Relaxed surfaces of Si28P4Zn5 (P2/m)

Miller indices refer to the conventional cell with roughly a = 6.7 Å, b = 3.9 Å, c = 29.7 Å, beta = 90.0°. A slab's termination, or an adsorbate's site, needn't be the most stable one. Unless it was free, the lattice is the bulk crystal's, which may come from another functional.

A (001) slab (4 P, 28 Si and 5 Zn atoms), relaxed in r2SCAN+rVV10 with the first 24 atoms held:
37
Lattice="3.8833 0 0 0 6.7285 0 0 0 41.1622" pbc="T T F"
Si 1.942 1.121 12.087
Si 0 4.487 12.057
Si 1.942 5.603 12.85
Si 0 2.248 12.856
Si 0 2.246 15.209
Si 1.942 5.604 15.205
Si 0 0 15.973
Si 1.942 3.365 15.981
Si 0 -0.001 18.329
Si 1.942 3.364 18.334
Si 1.942 1.121 19.1
Si 0 4.486 19.102
Si 1.942 1.121 21.455
Si 0 4.486 21.457
Si 0 2.242 22.224
Si 1.942 5.608 22.226
Si 0 2.242 24.579
Si 1.942 5.608 24.581
Si 1.942 3.364 25.347
Si 0 0.001 25.352
Si 0 0 27.708
Si 1.942 3.364 27.7
Si 1.942 1.125 28.476
Si 0 4.483 28.471
Zn 0 0.113 6.902
Zn 0 0.013 9.483
Zn 1.942 3.366 9.589
P 1.942 1.125 9.82
P 0 4.494 9.781
Si 1.942 1.122 30.829
Si 0 4.484 30.825
Si 0 2.242 31.613
Si 1.942 5.606 31.609
P 0 2.243 33.889
P 1.942 5.607 33.884
Zn 0 0 34.078
Zn 1.942 3.364 34.08

A (001) slab (8 P, 56 Si and 10 Zn atoms), relaxed in r2SCAN+rVV10:
74
Lattice="3.8833 0 0 0 13.4571 0 0 0 43.6805" pbc="T T F"
Zn 0 0.137 6.901
Zn 0 0.015 9.482
Zn 1.942 3.365 9.6
Zn 0 6.735 9.601
Zn 1.942 10.103 9.596
P 1.942 1.126 9.819
P 0 4.491 9.787
P 1.942 7.859 9.793
P 0 11.228 9.794
Si 1.942 1.122 12.086
Si 0 4.489 12.065
Si 1.942 7.856 12.069
Si 0 11.223 12.068
Si 0 2.248 12.858
Si 1.942 5.611 12.85
Si 0 8.978 12.851
Si 1.942 12.337 12.858
Si 0 2.248 15.211
Si 1.942 5.61 15.205
Si 0 8.975 15.206
Si 1.942 12.337 15.211
Si 0 0.003 15.978
Si 1.942 3.369 15.979
Si 0 6.732 15.974
Si 1.942 10.094 15.979
Si 0 0.001 18.332
Si 1.942 3.367 18.334
Si 0 6.73 18.33
Si 1.942 10.094 18.333
Si 1.942 1.123 19.101
Si 0 4.488 19.102
Si 1.942 7.851 19.1
Si 0 11.215 19.101
Si 1.942 1.121 21.455
Si 0 4.486 21.456
Si 1.942 7.85 21.455
Si 0 11.215 21.456
Si 0 2.242 22.224
Si 1.942 5.607 22.225
Si 0 8.971 22.224
Si 1.942 12.336 22.225
Si 0 2.241 24.579
Si 1.942 5.606 24.58
Si 0 8.97 24.579
Si 1.942 12.335 24.58
Si 1.942 3.362 25.347
Si 0 6.727 25.348
Si 1.942 10.092 25.347
Si 0 13.456 25.351
Si 1.942 3.36 27.701
Si 0 6.726 27.703
Si 1.942 10.091 27.702
Si 0 13.454 27.706
Si 1.942 1.119 28.476
Si 0 4.481 28.469
Si 1.942 7.849 28.47
Si 0 11.21 28.474
Si 1.942 1.117 30.83
Si 0 4.48 30.822
Si 1.942 7.848 30.822
Si 0 11.207 30.829
Si 0 2.239 31.615
Si 1.942 5.606 31.595
Si 0 8.962 31.613
Si 1.942 12.329 31.612
P 0 2.237 33.893
P 1.942 5.603 33.862
P 0 8.958 33.887
P 1.942 12.327 33.887
Zn 1.942 3.363 34.08
Zn 1.942 10.083 34.085
Zn 0 13.45 34.08
Zn 0 6.714 34.199
Zn 0 6.591 36.78

A (11-3) slab (16 P, 112 Si and 20 Zn atoms), relaxed in r2SCAN+rVV10 with the first 53 atoms held:
148
Lattice="7.7687 0 0 1.8265 31.3835 0 0 0 26.4114" pbc="T T F"
P 3.766 19.636 11.06
P 7.651 19.594 11.075
Si 1.827 29.502 11.286
Si 5.712 29.504 11.286
Si 1.942 8.073 11.479
Si 5.831 8.079 11.481
Si 3.771 25.458 11.467
Si 7.651 25.453 11.466
Si 3.886 4.029 11.661
Si 7.77 4.027 11.661
P 1.947 13.896 11.886
P 5.83 13.937 11.872
Zn 1.829 19.679 12.232
Zn 5.705 19.76 12.199
Si 3.773 23.228 12.22
Si 7.65 23.221 12.217
Si 3.886 1.797 12.413
Si 7.77 1.795 12.413
Si 1.945 11.748 12.609
Si 5.828 11.777 12.598
Si 3.77 29.135 12.593
Si 7.654 29.13 12.594
Si 3.887 7.708 12.787
Si 7.771 7.701 12.789
Zn 1.886 17.303 13.067
Si 3.77 26.905 13.344
Si 7.654 26.897 13.347
Si 3.887 5.476 13.54
Si 7.771 5.471 13.541
Si 5.713 22.829 13.535
Si 1.827 22.857 13.525
Si 1.944 1.426 13.721
Si 5.828 1.424 13.721
Si 3.891 11.385 13.916
Si 7.767 11.377 13.914
Zn 5.836 14.845 13.935
Zn 1.943 14.927 13.902
P 1.825 20.71 14.247
P 5.71 20.668 14.262
Si 3.771 30.578 14.473
Si 7.654 30.576 14.473
Si 7.769 9.147 14.667
Si 3.89 9.153 14.668
Si 1.83 26.532 14.654
Si 5.709 26.527 14.653
Si 1.945 5.103 14.848
Si 5.829 5.101 14.848
P 3.889 15.011 15.059
P 7.775 14.97 15.074
Zn 3.764 20.834 15.386
Zn 7.657 20.753 15.419
Si 1.832 24.302 15.407
Si 5.709 24.295 15.405
Si 3.751 25.708 7.001
Si 3.874 4.094 7.193
Zn 1.678 11.377 7.313
Si 8.399 30.362 7.529
Si 0.842 9.009 7.646
P 1.822 18.64 7.585
P 5.721 18.654 7.579
Si 2.592 20.645 7.579
Si 4.941 20.655 7.586
Si 7.655 25.726 7.664
Si 7.763 4.197 7.935
Si 2.882 30.222 7.898
Zn 5.702 12.506 8.014
Si 3.727 28.004 8.105
Si 3.063 8.469 8.224
Si 1.925 24.676 8.21
Si 5.6 24.699 8.217
Si 7.695 28.136 8.203
Si 3.917 6.318 8.276
Si 7.807 6.611 8.287
Si 2.027 3.11 8.398
Si 5.732 3.098 8.405
P 3.554 12.4 8.43
P 7.833 12.618 8.539
Zn 7.655 19.001 8.806
Zn 3.772 18.665 8.937
Si 1.837 22.376 8.984
Si 5.695 22.391 8.981
Si 5.873 0.722 9.092
Si 1.9 0.756 9.129
Si 7.823 10.482 9.441
Zn 3.809 16.194 9.436
Si 5.682 28.088 9.437
Si 3.855 10.386 9.459
Si 1.848 27.984 9.542
Si 5.852 6.602 9.621
Si 1.922 6.577 9.679
Si 5.718 25.895 10.231
Si 3.771 21.828 10.33
Si 7.647 21.8 10.289
Si 1.827 25.802 10.274
Si 3.894 0.365 10.443
Si 1.95 4.343 10.422
Si 5.85 4.382 10.397
Si 7.754 0.391 10.522
Zn 3.85 13.903 10.514
Si 5.844 10.263 10.734
Zn 7.786 13.651 10.685
Si 1.946 10.28 10.821
Si 1.954 2.834 15.616
Si 5.818 2.85 15.7
Si 5.722 30.2 15.729
Si 1.831 30.291 15.685
Si 7.767 12.763 15.781
Si 5.823 8.725 15.908
Si 1.947 8.828 15.871
Si 3.898 12.814 15.857
Zn 7.904 18.303 16.169
Si 1.847 28.092 16.394
Si 5.694 27.987 16.502
Si 1.926 6.636 16.588
Si 5.853 6.528 16.694
Si 3.772 24.015 16.77
Si 7.669 24.127 16.783
Si 3.836 2.476 17.044
Si 7.812 2.452 17.018
Si 1.914 12.31 17.167
Si 5.875 12.287 17.156
Zn 7.587 15.932 17.188
Zn 3.711 15.709 17.283
P 7.515 21.967 17.511
P 3.972 21.839 17.555
Si 0.105 0.089 17.744
Si 3.783 0.082 17.734
Si 7.701 27.977 17.745
Si 3.74 28.113 17.837
Si 3.843 6.488 17.931
Si 1.845 9.984 17.928
Si 5.932 9.958 17.908
Zn 1.843 21.6 17.927
Si 7.814 6.605 18.017
Si 2.871 25.919 18.024
Zn 5.826 20.478 18.069
Si 0.875 4.378 18.242
Si 7.658 30.401 18.238
Zn 6.219 18.108 18.26
Si 3.882 8.916 18.451
Si 1.141 14.126 18.51
P 1.808 16.187 18.537
Si 8.375 25.756 18.46
Si 3.126 4.253 18.56
Si 6.62 13.94 18.693
P 5.607 15.915 18.669
Si 3.762 30.406 18.913
Si 7.779 8.919 19.1

A (21-3) slab (20 P, 140 Si and 25 Zn atoms), relaxed in r2SCAN+rVV10 with the first 67 atoms held:
185
Lattice="10.2758 0 0 1.3809 30.6776 0 0 0 26.1254" pbc="T T F"
Si 1.468 0.788 10.914
Si 7.253 28.231 10.859
Si 7.341 4.028 10.969
Si 2.935 7.259 11.023
Si 8.809 10.524 11.073
Zn 7.982 18.475 11.136
Zn 4.404 13.221 11.264
Si 3.582 21.118 11.346
Si 9.453 24.348 11.401
Si 9.542 0.146 11.513
Si 5.051 27.59 11.458
Si 5.139 3.385 11.569
Si 0.735 6.616 11.625
Si 6.61 9.86 11.682
P 2.206 13.003 11.76
P 3.581 18.922 11.9
Si 9.452 22.065 11.978
Si 5.051 25.309 12.035
Si 5.139 1.102 12.147
Si 10.923 28.54 12.091
Si 0.735 4.335 12.203
Si 6.61 7.577 12.259
Si 2.205 10.807 12.314
Zn 1.383 18.703 12.397
Zn 8.081 13.45 12.524
Si 7.254 21.401 12.587
Si 2.851 24.666 12.637
Si 2.937 0.46 12.746
Si 8.721 27.897 12.691
Si 8.809 3.694 12.801
Si 4.406 6.936 12.856
Si 10.275 10.164 12.91
P 5.875 13.357 12.981
Zn 1.426 16.274 13.063
P 7.252 19.191 13.144
Si 2.853 22.384 13.216
Si 8.721 25.613 13.269
Si 4.318 28.854 13.324
Si 8.809 1.411 13.379
Si 4.406 4.651 13.434
Si 10.276 7.883 13.489
Si 5.874 11.147 13.538
Zn 5.047 19.099 13.601
Zn 1.469 13.845 13.729
Si 10.923 21.742 13.811
Si 6.518 24.972 13.866
Si 2.116 28.214 13.923
Si 6.607 0.769 13.979
Si 2.205 4.008 14.034
Si 8.076 7.24 14.09
Si 3.675 10.484 14.147
P 9.547 13.627 14.225
P 10.922 19.545 14.365
Si 6.517 22.688 14.443
Si 2.116 25.932 14.5
Si 2.204 1.725 14.612
Si 7.988 29.164 14.556
Si 8.076 4.958 14.668
Si 3.675 8.201 14.724
Si 9.545 11.43 14.78
Zn 8.724 19.327 14.862
Zn 5.146 14.074 14.99
Si 4.319 22.025 15.052
Si 10.192 25.289 15.102
Si 10.278 1.083 15.211
Si 5.786 28.521 15.156
Si 5.874 4.318 15.266
Zn 9.747 10.569 6.648
P 9.668 19.914 6.699
Si 5.081 22.074 7.173
Si 10.946 25.155 7.287
Si 0.662 0.673 7.408
Si 6.445 28.176 7.351
Si 6.463 3.861 7.531
Si 2.068 7.009 7.59
Zn 8.028 18.692 7.587
Si 7.885 9.741 7.681
P 3.101 18.534 7.65
P 1.338 11.324 7.773
Si 5.893 8.539 7.928
Zn 3.5 11.796 7.868
Si 3.393 20.68 7.946
Si 9.312 23.727 8.093
Si 4.848 26.671 8.147
Zn 0.871 18.847 8.244
Si 10.703 29.871 8.203
Si 4.854 2.355 8.251
Si 0.45 5.501 8.29
Si 8.885 21.365 8.259
Si 4.413 24.23 8.351
Si 10.275 27.418 8.397
Si 5.847 30.58 8.437
Si 10.327 3.075 8.472
Si 5.865 6.179 8.536
Si 1.449 9.195 8.703
Zn 7.436 11.845 8.733
Si 6.541 20.953 8.811
Si 2.087 24.017 8.92
Si 7.961 27.144 8.923
Si 3.546 30.299 8.992
Si 8.03 2.832 9.053
Si 3.594 5.977 9.143
P 5.193 12.214 9.23
Si 9.458 9.035 9.328
P 6.532 18.671 9.259
Si 2.048 21.708 9.532
Si 7.933 24.845 9.588
Si 3.529 27.964 9.615
Si 8.007 0.5 9.672
Si 3.576 3.67 9.749
Zn 4.231 18.353 9.678
Si 9.442 6.761 9.832
Si 5.162 9.958 9.783
Zn 0.815 12.441 9.914
Si 10.201 20.847 10.164
Si 5.799 24.089 10.24
Si 1.379 27.293 10.292
Si 7.235 30.501 10.331
Si 1.421 3.043 10.384
Si 7.257 6.258 10.429
P 8.833 12.695 10.394
Si 2.95 9.49 10.485
P 10.258 18.588 10.508
Si 5.792 21.837 10.826
Si 1.375 25.044 10.88
Zn 3.536 15.955 11.124
Zn 9.591 16.593 15.001
Si 1.477 7.504 15.245
Si 7.335 10.712 15.3
P 2.869 13.961 15.617
Si 10.178 23.059 15.64
P 4.294 19.853 15.731
Si 5.87 26.29 15.697
Si 1.431 29.506 15.742
Si 5.893 2.047 15.794
Si 1.473 5.256 15.833
Si 7.328 8.46 15.886
Si 2.927 11.701 15.961
Zn 2.037 20.107 16.211
Si 7.965 22.591 16.342
Si 3.685 25.787 16.293
Zn 8.896 14.196 16.447
Si 9.552 28.879 16.376
Si 3.74 1.371 16.453
Si 9.598 4.585 16.51
Si 5.194 7.703 16.537
Si 0.804 10.841 16.593
Si 3.67 23.513 16.798
P 6.596 13.878 16.866
P 7.934 20.335 16.896
Si 9.534 26.571 16.982
Si 9.582 2.249 17.133
Si 5.098 29.716 17.073
Si 5.166 5.404 17.202
Si 0.765 8.531 17.206
Si 6.587 11.595 17.315
Zn 5.692 20.703 17.392
Si 1.402 23.353 17.422
Si 7.262 26.37 17.589
Si 7.281 1.969 17.689
Si 2.852 5.131 17.728
Si 2.801 29.474 17.653
Si 8.715 8.319 17.775
Si 2.401 27.047 17.835
Si 2.425 2.678 17.923
Si 4.242 11.184 17.867
Zn 1.981 13.701 17.881
Si 8.274 30.194 17.874
Si 8.279 5.877 17.978
Si 3.816 8.822 18.032
Si 9.735 11.869 18.179
Si 7.235 24.009 18.198
Zn 9.628 20.752 18.258
P 1.514 21.224 18.352
Si 5.243 22.808 18.445
Zn 5.099 13.856 18.538
P 10.027 14.015 18.475
Si 11.059 25.54 18.536
Si 6.665 28.688 18.595
Si 0.809 1.198 18.717
Si 6.683 4.373 18.774
Si 2.182 7.393 18.838
Si 8.047 10.474 18.952
P 3.46 12.634 19.426
Zn 3.38 21.98 19.477

A (111) slab (16 P, 112 Si and 20 Zn atoms), relaxed in r2SCAN+rVV10 with the first 54 atoms held:
148
Lattice="7.7687 0 0 1.8221 29.9379 0 0 0 27.1424" pbc="T T F"
Si 1.822 19.992 11.339
Si 5.708 19.962 11.337
Si 1.942 0.253 11.388
Si 5.827 0.255 11.388
Zn 3.89 12.183 11.639
Zn 7.766 12.271 11.645
Si 1.942 2.592 11.657
Si 5.828 2.594 11.658
Zn 7.709 14.776 11.901
Si 1.822 26.958 12.143
Si 5.708 26.96 12.144
Zn 7.652 17.282 12.157
Zn 3.76 17.369 12.162
Si 1.822 29.298 12.413
Si 5.708 29.3 12.414
Si 1.941 9.59 12.465
Si 5.828 9.56 12.462
P 5.829 11.811 12.723
P 1.944 11.854 12.727
Si 3.766 23.731 12.9
Si 7.649 23.723 12.898
Si 3.883 6.33 13.216
Si 7.772 6.335 13.22
Si 3.765 26.069 13.169
Si 7.649 26.064 13.168
Si 3.881 8.668 13.485
Si 7.773 8.674 13.49
Si 1.828 20.499 13.657
Si 5.704 20.493 13.652
Si 1.826 22.836 13.926
Si 5.705 22.832 13.923
Si 1.943 3.098 13.973
Si 5.828 3.103 13.974
Si 1.943 5.435 14.243
Si 5.828 5.443 14.244
P 3.765 17.312 14.415
P 7.648 17.356 14.42
Si 3.767 19.576 14.678
Si 7.65 19.607 14.68
Si 1.823 29.805 14.729
Si 5.708 29.807 14.729
Si 3.886 2.208 14.999
Si 7.77 2.207 14.999
Zn 1.949 11.797 14.98
Zn 5.825 11.885 14.986
Zn 5.768 14.391 15.242
Zn 5.711 16.896 15.498
Zn 1.819 16.984 15.503
Si 3.767 26.575 15.485
Si 7.65 26.573 15.484
Si 3.886 9.175 15.803
Si 7.769 9.205 15.806
Si 3.766 28.914 15.755
Si 7.65 28.912 15.754
Si 5.855 21.17 6.913
Si 5.83 3.787 7.248
P 3.951 18.272 7.279
Si 8.967 23.527 7.37
P 7.769 17.748 7.537
Si 1.766 21.342 7.597
Si 1.21 6.154 7.674
Si 7.763 0.399 7.775
Si 6.708 23.063 7.793
Si 1.721 3.963 7.956
Si 7.654 19.998 7.961
Si 3.895 20.392 7.97
Si 6.695 5.687 8.129
Si 7.623 2.663 8.288
Si 3.861 3.047 8.369
Si 3.77 27.243 8.529
Si 3.784 0.723 8.63
Zn 2.173 17.96 8.597
Zn 5.704 17.774 8.677
Si 3.719 10.192 8.881
Zn 5.645 12.689 9.073
Si 3.628 29.534 9.079
Si 7.708 29.699 9.053
P 7.784 12.188 9.215
Zn 1.604 13.966 9.28
Zn 8.367 16.177 9.287
P 3.503 12.538 9.388
Si 7.633 27.403 9.382
Si 7.717 10.03 9.574
Si 1.807 24.103 9.581
Si 5.744 24.116 9.619
Si 1.94 26.447 9.81
Si 5.583 26.443 9.82
Si 1.868 6.769 9.87
Si 5.771 6.844 9.912
Si 2.003 9.117 10.142
Si 5.608 9.213 10.092
Si 7.667 20.816 10.27
Si 3.777 20.863 10.306
Si 7.781 3.486 10.592
Si 3.773 23.199 10.567
Si 7.69 23.165 10.629
Si 3.886 3.515 10.699
Si 3.836 5.868 10.873
Si 7.737 5.862 10.935
P 1.857 17.736 10.987
P 5.698 17.702 11.008
P 7.78 11.465 16.134
P 3.852 11.43 16.156
Si 5.74 23.305 16.208
Si 1.873 23.299 16.269
Si 1.823 25.652 16.443
Si 5.787 6.002 16.514
Si 1.936 5.968 16.576
Si 5.697 25.681 16.551
Si 1.931 8.303 16.836
Si 5.81 8.351 16.873
Si 3.705 20.05 17.001
Si 7.869 19.954 17.05
Si 7.706 22.323 17.23
Si 3.769 2.72 17.333
Si 7.894 2.724 17.322
Si 3.841 22.398 17.272
Si 7.733 5.051 17.523
Si 3.901 5.063 17.561
Si 5.761 19.137 17.569
Si 5.844 1.764 17.761
P 2.206 16.629 17.754
Zn 5.11 12.99 17.856
Zn 4.105 15.201 17.863
P 5.693 16.979 17.927
Zn 7.832 16.478 18.07
Si 7.592 29.405 18.089
Si 3.903 29.57 18.063
Si 1.989 18.975 18.261
Zn 3.536 11.207 18.546
Zn 7.774 11.393 18.465
Si 1.925 28.444 18.512
Si 1.938 1.924 18.614
Si 1.848 26.12 18.774
Si 5.854 26.504 18.854
Si 6.782 23.48 19.014
Si 1.814 8.774 19.172
Si 5.823 9.168 19.181
Si 3.988 25.204 19.186
Si 6.77 6.104 19.35
Si 5.714 28.768 19.368
Si 3.943 7.825 19.545
Si 4.499 23.013 19.468
P 5.709 11.419 19.606
Si 4.51 5.64 19.773
P 1.757 10.895 19.863
Si 7.648 25.38 19.894
Si 7.622 7.997 20.229

A (101) slab (16 P, 112 Si and 20 Zn atoms), relaxed in r2SCAN+rVV10 with the first 56 atoms held:
148
Lattice="7.7665 0 0 0 30.5228 0 0 0 26.734" pbc="T T F"
Zn 1.942 11.192 10.92
Zn 5.825 11.192 10.92
Si 0 5.453 11.104
Si 3.883 5.453 11.104
Si 0 25.588 11.197
Si 3.883 25.588 11.197
Si 1.942 29.637 11.412
Si 5.825 29.637 11.412
Si 1.942 19.254 11.509
Si 5.825 19.254 11.509
Si 0 23.292 11.727
Si 3.883 23.292 11.727
P 1.942 17.047 12.021
P 5.825 17.047 12.021
P 0 11.249 12.063
P 3.883 11.249 12.063
Si 1.942 4.953 12.367
Si 5.825 4.953 12.367
Si 0 9.028 12.578
Si 3.883 9.028 12.578
Si 0 29.14 12.678
Si 3.883 29.14 12.678
Si 1.942 2.66 12.896
Si 5.825 2.66 12.896
Si 1.942 22.797 12.996
Si 5.825 22.797 12.996
Zn 0 16.973 13.183
Zn 3.883 16.973 13.183
Si 0 26.845 13.208
Si 3.883 26.845 13.208
Si 1.942 20.502 13.526
Si 5.825 20.502 13.526
Zn 0 14.505 13.685
Zn 3.883 14.505 13.685
Si 1.942 8.507 13.844
Si 5.825 8.507 13.844
Si 0 2.164 14.162
Si 3.883 2.164 14.162
Zn 0 12.036 14.187
Zn 3.883 12.036 14.187
Si 1.942 6.213 14.375
Si 5.825 6.213 14.375
Si 1.942 26.349 14.474
Si 5.825 26.349 14.474
Si 0 30.392 14.692
Si 3.883 30.392 14.692
Si 0 19.981 14.792
Si 3.883 19.981 14.792
Si 1.942 24.056 15.003
Si 5.825 24.056 15.003
P 1.942 11.962 15.35
P 5.825 11.962 15.35
P 0 17.761 15.307
P 3.883 17.761 15.307
Si 0 5.717 15.643
Si 3.883 5.717 15.643
Si 1.951 20.02 7.038
Si 6.552 7.067 7.442
Si 5.816 20.008 7.61
Si 7.084 0.645 7.701
Si 1.911 4.665 7.691
Si 1.068 6.762 7.968
Zn 0.018 14.294 8.024
Zn 3.837 14.278 8.016
Si 5.119 24.535 7.99
Si 3.933 28.764 7.979
Si 0.084 18.909 8.104
Si 3.798 18.884 8.083
Si 4.795 0.323 8.269
Si 5.941 5.076 8.307
Zn 3.865 11.841 8.355
Zn 7.736 11.853 8.352
Si 1.968 22.126 8.39
Si 2.859 24.313 8.448
P 0.008 16.62 8.455
P 3.887 16.602 8.459
Si 5.783 22.265 8.498
P 1.916 10.649 8.64
Si 7.677 29.181 8.629
P 5.803 10.65 8.655
Si 3.846 4.318 9.039
Si 0.107 4.113 9.112
Si 5.86 8.439 9.247
Si 1.951 8.467 9.284
Si 5.736 28.206 9.412
Si 2.017 28.409 9.356
Si 7.743 1.849 9.633
Si 3.901 2.01 9.603
Zn 5.833 16.626 9.743
Si 0.018 22.083 9.737
Zn 1.945 16.607 9.753
Si 3.865 21.975 9.823
Si 5.793 25.898 9.882
Si 1.96 26.05 9.881
Si 3.88 19.722 10.313
Si 7.757 19.811 10.291
Si 3.904 7.796 10.507
Si 7.761 7.805 10.564
Si 1.954 1.397 10.848
Si 5.823 1.422 10.915
Si 1.925 9.762 15.849
Si 5.839 9.766 15.876
Si 1.945 29.795 15.954
Si 5.837 29.83 15.963
Si 3.858 3.408 16.133
Si 7.764 3.422 16.191
Si 0.002 23.604 16.177
Si 3.884 23.607 16.179
Zn 1.941 18.05 16.513
Zn 5.825 18.052 16.512
Si 5.853 27.484 16.524
Si 1.933 27.477 16.58
Si 0.004 21.355 16.672
Si 3.892 21.355 16.672
Si 0 9.131 17.144
Si 3.875 9.256 17.094
Si 1.927 2.776 17.437
Si 5.78 2.942 17.4
Zn 1.911 12.762 17.523
Zn 5.789 12.418 17.648
Si 0.067 6.832 17.716
Si 3.772 7.013 17.658
Si 3.895 26.815 17.804
Si 7.748 26.837 17.835
Si 5.748 0.67 17.935
Si 2.037 0.461 17.993
Si 1.949 21.398 17.989
Si 5.832 21.403 18
Si 0.004 24.485 18.334
Si 3.935 24.47 18.349
Si 5.723 6.068 18.451
Si 0.76 10.671 18.738
Si 3.117 10.724 18.737
P 1.947 19.153 18.684
P 5.829 19.152 18.68
Si 7.697 30.265 18.749
Si 2.836 4.435 18.792
P 3.846 12.745 18.849
P 7.746 12.669 18.843
Si 1.975 6.525 19.121
Si 4.775 28.554 19.079
Si 5.857 23.44 19.329
Si 1.959 23.472 19.252
Si 3.949 0.136 19.374
Si 5.117 4.087 19.383
Zn 0.004 18.864 19.607
Zn 3.889 18.862 19.611
Si 7.062 28.271 19.595

A (11-3) slab (16 P, 112 Si and 20 Zn atoms), relaxed in r2SCAN+rVV10 with the first 54 atoms held:
148
Lattice="7.7687 0 0 1.8265 31.3835 0 0 0 26.6766" pbc="T T F"
Si 3.888 3.943 11.091
Si 7.773 3.945 11.091
Si 1.946 13.925 11.276
Si 5.832 13.896 11.287
Si 3.772 31.278 11.272
Si 7.656 31.283 11.271
Si 3.889 9.849 11.467
Si 7.773 9.856 11.465
Zn 5.773 19.451 11.745
Si 3.772 29.045 12.024
Si 7.657 29.053 12.022
Si 3.889 7.619 12.219
Si 7.774 7.623 12.217
Si 1.831 24.977 12.213
Si 5.713 25.005 12.203
Si 1.946 3.572 12.399
Si 5.831 3.574 12.399
Si 3.885 13.525 12.592
Si 7.777 13.533 12.594
Zn 1.953 16.993 12.612
Zn 5.83 17.075 12.58
P 1.828 22.816 12.94
P 5.711 22.857 12.925
Si 1.946 1.341 13.151
Si 5.831 1.343 13.151
Si 3.887 11.295 13.344
Si 7.777 11.301 13.346
Si 1.827 28.675 13.331
Si 5.717 28.68 13.332
Si 1.946 7.249 13.526
Si 5.832 7.251 13.526
P 7.776 17.159 13.737
P 3.893 17.118 13.751
Zn 3.774 22.901 14.097
Zn 7.651 22.982 14.064
Si 1.827 26.443 14.082
Si 5.719 26.45 14.085
Si 1.947 5.017 14.278
Si 5.832 5.019 14.278
Si 3.889 0.973 14.458
Si 7.773 0.968 14.459
Si 3.891 14.97 14.474
Si 7.773 14.999 14.463
Si 1.947 10.923 14.654
Si 5.832 10.93 14.652
Zn 3.831 20.525 14.932
Si 1.831 30.119 15.212
Si 5.715 30.126 15.21
Si 1.948 8.693 15.406
Si 5.832 8.697 15.405
Si 3.772 26.079 15.39
Si 7.658 26.05 15.401
Si 3.89 4.648 15.586
Si 7.773 4.646 15.586
Si 3.815 10.088 7.068
P 8.586 14.273 7.099
P 3.096 14.313 7.158
Si 2.661 5.135 7.314
Si 5.728 25.365 7.649
Si 7.745 10.023 7.72
Si 5.803 2.816 7.815
Si 4.947 4.921 7.865
Si 2.011 8.992 8.238
Si 5.676 9.044 8.177
Si 3.763 12.347 8.153
Si 7.87 12.417 8.24
Si 1.816 25.426 8.216
Si 2.534 29.946 8.197
Zn 2.632 20.536 8.3
Si 2.017 3.241 8.359
Si 4.797 29.698 8.656
Si 3.86 24.438 8.805
Si 5.699 27.537 8.81
Si 1.97 6.698 8.949
Si 7.572 24.338 8.854
Si 1.852 27.736 8.91
Si 5.819 6.77 8.972
Zn 7.85 15.345 9.046
Zn 8.24 19.78 9.043
Zn 3.736 15.519 9.081
Si 3.959 2.354 9.214
Si 7.723 2.498 9.19
Si 5.787 12.471 9.413
P 3.802 22.251 9.398
P 7.636 22.11 9.46
Si 1.969 12.289 9.631
Si 0.045 0.188 9.897
Si 3.868 0.119 9.956
Si 5.847 10.273 10.204
Zn 7.571 17.741 10.232
Si 3.78 27.58 10.245
Si 7.635 27.645 10.175
Si 3.871 6.231 10.315
Si 7.779 6.22 10.256
Si 1.941 10.124 10.294
P 5.794 15.965 10.264
P 1.901 16.082 10.451
Zn 5.703 22.063 10.731
Zn 1.847 22.303 10.675
Si 7.669 25.434 10.945
Si 3.772 25.387 10.976
Si 1.935 14.541 15.732
Si 5.832 14.589 15.7
Zn 3.901 17.912 15.946
Zn 7.757 17.672 16.002
P 7.703 23.894 16.226
Si 3.907 2.361 16.361
Si 7.768 2.372 16.42
Si 5.824 12.395 16.432
Zn 2.033 22.234 16.444
P 3.81 24.01 16.413
Si 7.663 29.852 16.383
Si 1.969 12.33 16.501
Si 3.757 29.702 16.473
Si 3.909 8.473 16.721
Si 7.733 8.403 16.78
Si 7.635 27.686 17.046
P 1.968 17.866 17.216
P 5.802 17.724 17.279
Si 3.817 27.504 17.263
Si 7.824 6.094 17.487
Si 3.819 6.238 17.463
Zn 1.364 20.196 17.634
Zn 5.868 24.456 17.595
Zn 1.754 24.63 17.631
Si 1.958 1.822 17.704
Si 5.808 1.893 17.727
Si 7.752 12.239 17.767
Si 2.032 15.637 17.823
Si 3.905 12.438 17.867
Si 5.744 15.537 17.871
Si 4.807 10.278 18.021
Si 5.76 5.351 18.317
Zn 6.972 19.439 18.377
Si 1.734 27.558 18.437
Si 7.593 30.983 18.438
Si 7.07 10.03 18.479
Si 7.788 14.55 18.46
Si 5.841 27.628 18.524
Si 3.928 30.931 18.5
Si 2.831 3.671 18.811
Si 1.975 5.775 18.861
Si 3.876 14.61 19.028
Si 1.859 29.952 18.957
Si 5.117 3.457 19.362
P 6.508 25.662 19.519
P 8.786 25.703 19.578
Si 5.789 29.887 19.608
